Relaxed structures: amorphous La47Zr30Hf15Si8 oxide

A learned potential made each cell by melting and quenching, and DFT then relaxed it at 0 K.

A cell of the glass, with its volume free (Hf5La16O62Si3Zr11), relaxed in r2SCAN+rVV10:
97
Lattice="11.0569 0 0 0 11.0569 0 0 0 11.0569" pbc="T T T"
Zr 2.94 8.864 0.125
O 10.257 4.557 0.158
Zr 2.853 5.535 0.507
Si 9.318 5.725 0.86
O 8.332 10.71 0.968
O 7.858 5.082 1.122
O 3.952 2.169 1.189
O 4.677 5.412 1.338
Hf 4.922 0.184 1.361
La 10.665 11.022 1.43
O 6.808 2.48 1.491
O 4.624 9.253 1.454
O 1.186 2.142 1.633
O 2.747 7.33 1.556
O 9.464 2.327 1.682
O 1.755 9.737 1.709
O 1.575 4.866 1.926
Zr 5.303 3.595 2.05
Hf 10.978 3.643 2.141
O 10.043 5.807 2.337
O 6.862 7.435 2.267
O 10.209 8.917 2.722
O 6.345 0.282 2.883
La 7.903 9.345 2.948
O 3.692 0.066 3.124
Zr 7.925 1.893 3.164
La 0.802 7.339 3.155
Si 2.37 10.148 3.161
La 4.66 7.364 3.294
O 6.016 4.864 3.432
O 9.15 0.38 3.532
La 2.473 2.164 3.558
O 4.787 2.577 3.706
O 1.199 0.015 3.819
La 7.982 5.844 3.812
O 0.343 3.17 4.002
O 2.757 8.847 4.036
O 8.599 3.556 4.065
O 3.189 5.979 4.541
O 5.856 9.319 4.559
Zr 5.426 0.241 4.847
O 6.864 1.63 5.12
O 0.288 5.906 5.324
O 6.119 6.723 5.345
O 8.561 8.372 5.275
O 0.391 8.554 5.344
La 10.33 10.655 5.286
O 2.86 3.401 5.497
La 5.149 4.225 5.455
La 10.147 3.515 5.897
O 3.691 0.465 5.963
Zr 2.132 5.346 6.051
O 8.899 5.637 6.067
Zr 10.09 7.419 6.345
Zr 6.514 8.367 6.349
La 2.321 9.32 6.441
O 1.188 0.488 6.697
O 9.496 1.328 6.749
O 6.251 10.615 6.862
Hf 2.674 1.991 7.017
O 6.756 4.18 7.215
O 1.188 3.654 7.344
O 1.865 6.962 7.335
O 4.594 8.389 7.269
O 4.6 2.621 7.427
O 3.946 5.354 7.36
La 7.302 1.624 7.466
O 10.072 9.197 7.596
O 7.687 7.505 7.89
Hf 8.163 5.467 7.973
O 10.064 6.599 8.34
O 9.365 3.897 8.467
Zr 3.537 7.079 8.581
La 10.87 0.283 8.651
Zr 5.291 4.126 8.757
La 4.558 10.545 8.807
O 2.729 1.333 8.906
O 2.571 9.283 8.905
La 0.466 4.9 9.175
Hf 9.4 8.341 9.366
O 8.401 0.669 9.545
O 6.214 2.594 9.579
O 7.002 5.185 9.602
O 4.411 5.644 9.875
O 7.632 9.156 9.97
O 4.59 8.282 10.066
O 2.067 6.844 10.153
O 10.519 9.631 10.318
O 2.273 3.85 10.395
O 0.383 1.359 10.49
Si 7.659 10.676 10.567
O 6.071 0.013 10.717
La 8.24 3.031 10.715
Zr 2.306 1.866 10.854
O 9.175 7.022 10.975
O 3.337 10.972 11.028
La 6.355 6.948 11.054

A cell of the glass, with its volume free (Hf5La18O65Si3Zr11), relaxed in r2SCAN+rVV10:
102
Lattice="11.3473 0 0 0 11.3473 0 0 0 11.3473" pbc="T T T"
La 4.854 7.513 0.005
O 8.931 7.578 0.249
O 10.398 10.249 0.408
O 8.239 1.202 0.52
O 11.345 5.488 0.499
Zr 7.345 3.08 0.614
O 1.727 3.307 0.705
Si 8.113 6.265 0.74
O 4.197 9.621 1.024
O 5.583 2.215 1.137
O 4.337 5.073 1.061
Zr 10.985 3.723 1.189
La 5.878 11.215 1.21
Zr 1.934 1.354 1.285
O 6.747 6.92 1.405
O 11.176 1.475 1.476
O 1.522 10.551 1.48
O 0.36 8.188 1.627
Si 0.088 9.775 1.586
La 2.047 5.866 1.832
O 8.973 5.831 2.042
O 9.177 3.207 2.193
O 6.79 4.156 2.36
O 7.683 10.023 2.354
O 4.079 7.283 2.502
Zr 5.381 5.726 2.649
La 9.089 0.755 2.737
La 8.84 8.166 2.899
O 2.77 1.819 2.98
O 10.63 10.066 3.004
O 0.46 4.375 3.051
La 3.167 9.276 3.22
O 6.936 1.01 3.451
La 5.224 2.522 3.678
Hf 8.588 4.582 3.66
O 4.193 4.753 3.957
O 6.986 5.926 4.127
O 4.576 10.901 4.11
O 1.824 6.571 4.264
La 0.963 2.413 4.446
O 9.679 6.381 4.444
O 1.746 10.886 4.643
O 10.411 1.004 4.782
O 7.594 3.334 4.919
O 7.297 8.346 4.886
O 10.2 3.824 5.032
Zr 0.129 5.617 5.028
Zr 11.185 10.411 4.98
La 6.81 10.702 5.047
Si 6.587 6.948 5.304
O 4.987 7.171 5.363
Zr 3.344 5.86 5.532
O 9.227 10.009 5.566
O 0.245 8.491 5.724
O 4.409 1.97 5.791
O 1.857 4.287 5.805
Zr 3.507 0.014 5.907
O 3.341 9.276 6
Hf 8.94 2.785 6.279
O 2.017 1.514 6.354
O 7.903 1.044 6.694
La 9.363 7.69 6.75
O 7.094 6.61 6.807
O 4.356 4.754 6.924
O 10.895 5.867 6.896
O 5.285 10.931 6.933
Hf 3.291 3.076 7.119
Zr 1.679 8.962 7.121
O 11.339 10.682 7.148
O 2.624 7.046 7.154
Zr 9.277 11.087 7.409
O 10.489 1.824 7.54
La 5.418 8.642 7.622
O 7.709 9.764 7.725
O 8.546 3.968 7.769
O 2.484 10.862 7.94
Hf 0.989 0.997 8.078
O 1.665 2.895 8.494
O 4.336 2.285 8.611
La 6.26 1.008 8.678
La 10.971 4.159 8.654
La 6.571 5.153 8.76
O 9.767 8.212 8.887
O 1.375 8.536 9.066
Hf 2.69 6.703 9.181
O 3.975 8.474 9.296
O 9.061 0.087 9.399
O 1.005 5.749 9.354
O 6.566 7.449 9.527
O 4.268 5.526 9.634
O 0.699 0.545 10.051
O 6.453 3.072 10.11
La 8.07 9.228 10.09
O 6.07 10.687 10.236
La 2.754 10.184 10.398
La 11.221 7.478 10.638
O 10.222 2.93 10.7
La 3.981 3.293 10.787
Zr 10.195 0.91 10.863
O 7.846 5.056 11.062
O 2.466 7.243 11.199
O 3.365 0.949 11.331

A cell of the glass, with its volume free (Hf6La16O62Si3Zr10), relaxed in r2SCAN+rVV10:
97
Lattice="11.1451 0 0 0 11.1451 0 0 0 11.1451" pbc="T T T"
La 4.893 4.213 0.045
La 3.06 7.901 0.09
O 1.538 0.852 0.165
La 10.615 8.117 0.173
La 0.722 3.092 0.318
Si 8.726 3.309 0.511
O 2.883 5.627 0.498
O 8.845 1.659 0.646
O 9.063 6.29 0.566
O 7.172 3.584 0.785
La 6.829 7.391 0.926
O 4.927 8.947 0.876
O 10.085 10.455 1.126
O 1.376 9.083 1.277
O 4.92 0.728 1.567
O 2.757 3.304 1.685
O 9.648 3.845 1.833
O 5.348 5.792 1.758
Hf 0.992 11.019 1.9
O 0.554 6 2.086
O 7.279 9.983 2.288
O 0.374 1.765 2.415
Hf 9.649 5.861 2.415
La 7.008 1.529 2.478
Zr 2.564 5.35 2.47
O 9.753 8.006 2.513
O 5.282 3.136 2.646
Zr 3.681 1.901 2.777
Hf 9.145 9.95 2.925
O 2.685 0.064 3.023
O 7.728 6.114 3.076
O 2.857 7.324 3.061
La 4.765 9.795 3.054
Zr 6.079 4.852 3.432
O 0.147 10.299 3.666
O 8.809 0.599 3.929
La 0.704 7.996 3.883
La 10.153 2.563 4.014
O 4.097 5.236 4.029
O 7.566 3.329 4.064
O 1.579 4.491 4.137
O 5.407 0.663 4.22
O 5.674 7.849 4.263
O 10.199 5.996 4.508
O 3.117 2.273 4.719
Hf 3.952 7.126 4.806
O 9 9.265 4.825
O 3.247 9.081 5.139
Si 2.117 3.466 5.258
La 7.776 7.384 5.305
O 6.412 5.279 5.534
La 1.618 0.17 5.561
O 0.805 2.54 5.595
Hf 8.819 10.934 5.982
O 9.494 4.071 6.084
Si 10.304 5.545 6.078
O 0.675 7.922 6.131
Zr 5.733 0.765 6.158
Zr 7.386 3.559 6.202
O 10.52 0.682 6.325
O 7.758 1.533 6.336
O 6.822 10.251 6.603
O 2.744 3.94 6.693
O 3.662 6.659 6.725
O 5.453 2.736 6.826
O 0.517 5.173 6.86
O 9.497 6.651 6.946
O 4.045 0.428 7.166
O 9.194 9.579 7.519
O 7.083 7.438 7.578
La 3.455 8.972 7.648
O 1.297 10.003 7.618
La 10.917 2.812 7.804
Zr 10.898 8.49 7.771
La 5.54 5.746 7.918
Zr 3.724 2.467 8.027
O 7.506 4.387 7.994
O 1.84 1.559 8.132
Hf 2.099 5.441 8.192
Zr 7.309 9.199 8.545
O 3.816 4.475 8.892
O 2.545 7.211 9.03
O 5.375 9.173 9.022
O 10.883 7.106 9.214
O 1.111 4.114 9.316
La 8.701 5.914 9.312
Zr 1.299 0.018 9.397
O 10.628 1.335 9.604
O 10.832 9.882 9.723
O 7.505 11.058 9.688
O 4.458 2.042 9.798
O 2.938 10.082 9.852
O 6.25 6.004 10.195
O 8.276 8.398 10.16
O 9.513 3.816 10.344
Zr 9.324 0.109 10.485
La 5.05 11.018 10.512

A cell of the glass, with its volume free (Hf5La18O65Si3Zr11), relaxed in r2SCAN+rVV10:
102
Lattice="11.3493 0 0 0 11.3493 0 0 0 11.3493" pbc="T T T"
O 3.355 0.512 0.15
La 9.062 3.088 0.138
O 1.445 4.914 0.061
Hf 4.349 6.934 0.168
O 5.969 11.248 0.32
Hf 0.097 6.486 0.473
O 4.033 3.288 0.56
O 11.319 2.553 0.712
O 9.82 5.445 0.803
O 6.911 2.57 1.028
O 7.893 9.496 1.041
O 0.805 10.946 1.09
O 5.72 8.092 1.218
O 11.075 8.309 1.164
O 9.346 0.932 1.282
O 4.011 5.945 1.913
O 2.678 9.082 2.01
Zr 11.227 1.105 2.163
La 5.94 4.188 2.229
La 2.254 4.297 2.167
La 7.344 0.309 2.324
O 8.299 6.464 2.42
La 3.523 11.332 2.359
O 1.875 1.988 2.496
Si 9.631 5.429 2.534
Zr 7.32 8.156 2.539
O 9.182 3.846 2.603
O 0.098 5.752 2.584
O 5.241 1.541 2.692
Zr 0.704 9.345 2.664
O 10.391 10.451 2.944
La 3.874 7.772 3.545
O 5.246 10.003 3.534
O 3.965 3.738 4.008
O 7.847 9.529 3.994
O 1.618 10.857 3.97
O 10.849 1.531 4.142
O 6.16 7.429 4.097
O 9.712 5.738 4.296
O 0.949 8.043 4.293
O 7.872 1.166 4.465
O 6.854 3.955 4.465
O 2.461 5.785 4.507
La 1.765 1.876 4.849
Zr 0.287 6.108 4.771
La 9.229 3.131 4.866
La 5.641 1.872 4.976
O 0.487 4.067 5.133
Si 3.543 4.76 5.216
La 9.643 10.846 5.167
Hf 6.181 9.469 5.291
La 7.005 5.848 5.808
O 4.123 8.719 5.752
O 4.682 5.551 6.024
La 2.08 9.819 6.025
O 3.244 0.626 6.133
O 2.88 3.775 6.343
O 5.719 11.117 6.272
O 11.207 9.476 6.749
O 8.058 10.085 6.711
O 8.76 4.549 6.85
O 6.485 8.017 6.833
O 9.456 1.165 6.99
O 0.778 2.044 6.979
O 0.092 5.921 6.964
O 5.641 2.139 7.237
Hf 1 3.983 7.169
Zr 4.343 0.292 7.799
O 9.304 7.387 7.947
La 4.457 8.018 8.097
Zr 7.842 8.803 8.15
O 1.957 7.548 8.196
Zr 11.315 8.094 8.173
O 3.086 10.118 8.229
La 7.491 0.85 8.304
Zr 9.671 5.331 8.367
O 6.332 5.562 8.363
Zr 10.781 1.516 8.469
La 4.726 3.804 8.465
O 10.839 3.628 8.669
O 2.204 4.13 8.834
O 5.855 10.188 8.802
O 3.925 1.655 9.279
O 0.796 0.613 9.595
Zr 1.99 5.987 9.628
O 3.987 6.141 9.616
O 11.211 6.41 9.736
O 11.339 9.239 9.729
O 8.159 10.012 9.747
O 9.273 1.342 9.78
O 6.417 2.462 9.77
Si 6.892 5.959 9.844
O 6.904 7.625 9.784
O 8.365 5.237 9.9
O 4.405 8.75 10.513
La 2.201 9.92 10.566
La 1.926 2.303 10.775
Hf 6.347 9.485 10.881
Zr 5.237 1.785 11.232
O 6.013 5.602 11.175
O 2.198 7.298 11.237
La 9.912 10.314 11.314

A cell of the glass, with its volume free (Hf6La16O62Si2Zr11), relaxed in r2SCAN+rVV10:
97
Lattice="11.0761 0 0 0 11.0761 0 0 0 11.0761" pbc="T T T"
O 1.449 4.167 0.107
O 4.633 3.007 0.345
Zr 8.775 0.635 0.466
O 10.22 2.599 0.738
La 8.014 7.877 0.666
O 4.473 9.33 0.73
O 7.611 2.225 0.79
La 0.33 6.51 0.888
O 10.233 8.709 0.873
La 2.01 10.505 0.859
Hf 8.815 4.14 0.98
Zr 2.81 3.306 1.383
O 7.064 5.21 1.519
Zr 4.128 7.257 1.459
O 2.243 8.011 1.497
O 7.412 10.3 1.509
O 3.789 5.223 1.774
O 10.171 5.041 2.113
O 9.74 0.238 2.195
O 2.022 1.48 2.173
O 6.032 7.775 2.201
Zr 5.699 9.952 2.362
La 6.077 3.066 2.491
Zr 10.038 9.352 2.905
O 1.625 4.302 3.035
O 0.872 10.083 2.999
O 5.487 0.836 3.076
O 8.492 3.298 3.059
O 3.514 10.122 3.101
La 10.951 1.925 3.21
O 0.169 7.647 3.181
O 3.831 2.928 3.268
O 8.559 7.749 3.254
Zr 6.941 6.316 3.588
O 3.813 7.299 3.579
Hf 2.001 8.43 3.558
Hf 3.343 0.992 3.819
Hf 3.276 5.14 3.91
O 5.41 5.04 4.024
La 10.747 5.575 4.239
O 6.383 9.777 4.359
O 8.606 1.224 4.846
O 1.833 6.505 4.795
O 8.27 5.348 4.883
O 1.769 1.31 4.97
O 9.782 9.855 4.951
Zr 6.36 0.638 5.064
O 6.404 2.713 5.071
Zr 8.443 3.296 5.091
O 10.516 3.331 5.166
O 6.394 7.195 5.308
O 2.364 8.982 5.468
O 4.398 0.3 5.563
La 4.713 8.609 5.646
O 3.304 4.269 5.731
La 8.563 8.051 5.936
O 10.397 6.814 6.292
Zr 9.453 0.173 6.368
La 5.353 4.254 6.581
La 1.358 3.1 6.672
Zr 1.349 7.383 6.651
O 7.21 0.365 6.849
La 2.016 10.821 6.983
O 0.019 0.923 7.112
O 8.31 3.318 7.29
O 1.164 5.398 7.336
O 0.527 9.087 7.357
O 3.142 7.548 7.7
O 8.906 9.822 7.684
O 6.208 8.754 7.9
O 2.927 1.674 7.956
O 5.963 5.979 8.064
O 8.334 7.171 8.227
La 9.908 5.429 8.544
Si 6.764 7.304 8.528
O 6.112 2.827 8.676
Si 7.75 2.795 8.742
Hf 7.188 10.635 8.694
O 0.15 3.364 8.81
O 3.957 3.986 8.891
O 8.243 1.309 9.221
O 5.281 0.12 9.282
La 2.359 5.561 9.259
Zr 4.179 1.964 9.444
La 10.656 9.32 9.421
La 4.14 8.875 9.501
O 0.391 6.967 9.58
O 2.116 9.894 9.669
O 8.151 3.953 9.837
O 6.446 7.404 10.117
O 8.284 9.982 10.246
La 5.758 4.879 10.328
Hf 0.528 2.321 10.39
O 10.846 0.41 10.57
O 3.963 6.69 10.577
O 2.468 1.726 10.72
O 9.294 5.909 10.955

A cell of the glass, with its volume free (Hf5La18O65Si3Zr11), relaxed in r2SCAN+rVV10:
102
Lattice="11.3833 0 0 0 11.3833 0 0 0 11.3833" pbc="T T T"
O 6.928 3.448 0.071
O 8.86 1.874 0.388
O 1.89 7.461 0.379
O 10.939 3.605 0.511
Hf 6.612 5.523 0.646
La 10.374 11.112 0.652
Zr 7.237 9.345 0.818
La 0.192 5.961 0.96
O 1.228 0.511 1.338
O 2.551 2.757 1.264
O 6.978 0.317 1.431
O 8.742 5.09 1.377
Zr 3.324 0.928 1.467
O 5.559 9.203 1.919
O 8.938 9.465 1.863
Zr 7.349 2.291 1.99
La 3.425 8.273 2.174
O 6.183 4.203 2.335
O 7.176 6.718 2.43
O 4.752 1.665 2.622
La 0.231 2.574 2.585
O 1.09 4.855 2.736
O 9.195 2.523 2.81
Si 8.626 5.978 2.764
O 3.31 10.654 2.786
O 10.032 6.741 2.933
O 0.859 9.083 2.884
La 3.418 3.808 3.174
O 4.266 6.194 3.178
O 10.811 0.228 3.398
La 5.819 10.979 3.522
Zr 1.37 10.873 3.575
Hf 6.009 5.535 3.872
La 9.895 9.178 3.862
O 2.042 1.527 3.978
O 7.2 1.621 3.99
O 8.207 5.301 4.2
Zr 9.314 1.479 4.568
O 4.656 8.906 4.707
La 0.258 5.609 4.84
O 10.978 2.863 4.86
O 5.091 4.11 4.948
O 7.38 8.598 5.131
O 8.846 10.933 5.053
O 2.218 4.312 5.249
O 1.425 10.128 5.524
O 5.868 6.621 5.649
Si 5.858 8.258 5.591
O 10.462 7.781 5.682
O 5.837 11.312 5.893
La 6.18 2.292 6.043
O 1.793 7.123 5.967
La 1.465 2.285 6.199
O 8.628 2.232 6.31
La 3.615 5.72 6.458
La 8.459 6.267 6.468
La 3.76 10.377 6.561
O 3.772 1.683 6.848
Zr 0.624 8.539 6.777
O 10.538 5.366 6.973
La 7.941 10.164 6.98
O 11.14 0.829 7.126
O 5.523 8.734 7.137
O 7.203 4.427 7.156
O 10.46 9.617 7.855
Zr 9.704 1.992 7.995
O 2.189 4.973 8.086
O 8.011 7.874 8.158
O 1.886 9.644 8.19
O 8.418 0.478 8.397
O 4.997 5.301 8.54
O 5.906 2.147 8.65
O 11.275 3.271 8.637
Zr 0.236 5.288 8.676
O 0.509 7.417 8.747
Hf 0.353 11.034 8.714
Hf 3.934 1.601 8.819
O 4.399 10.931 8.781
O 1.973 0.99 8.873
Zr 6.603 4.065 8.949
O 3.416 7.311 9.239
O 8.5 3.059 9.291
La 5.884 7.533 9.317
La 9.642 8.191 9.727
O 10.767 0.916 9.925
O 3.506 3.233 9.865
Zr 3.347 5.292 9.916
Hf 1.914 8.447 10.011
O 7.458 5.45 10.123
O 10.202 5.683 10.213
La 7.314 0.881 10.334
O 0.223 9.685 10.416
Si 4.473 10.55 10.363
O 1.452 4.992 10.54
O 5.944 9.905 10.506
La 1.197 2.547 10.553
O 8.602 10.134 10.726
O 4.359 0.691 11
Zr 9.12 3.885 11.033
O 3.303 9.659 10.996
O 4.805 5.874 11.317
O 7.241 7.567 11.306
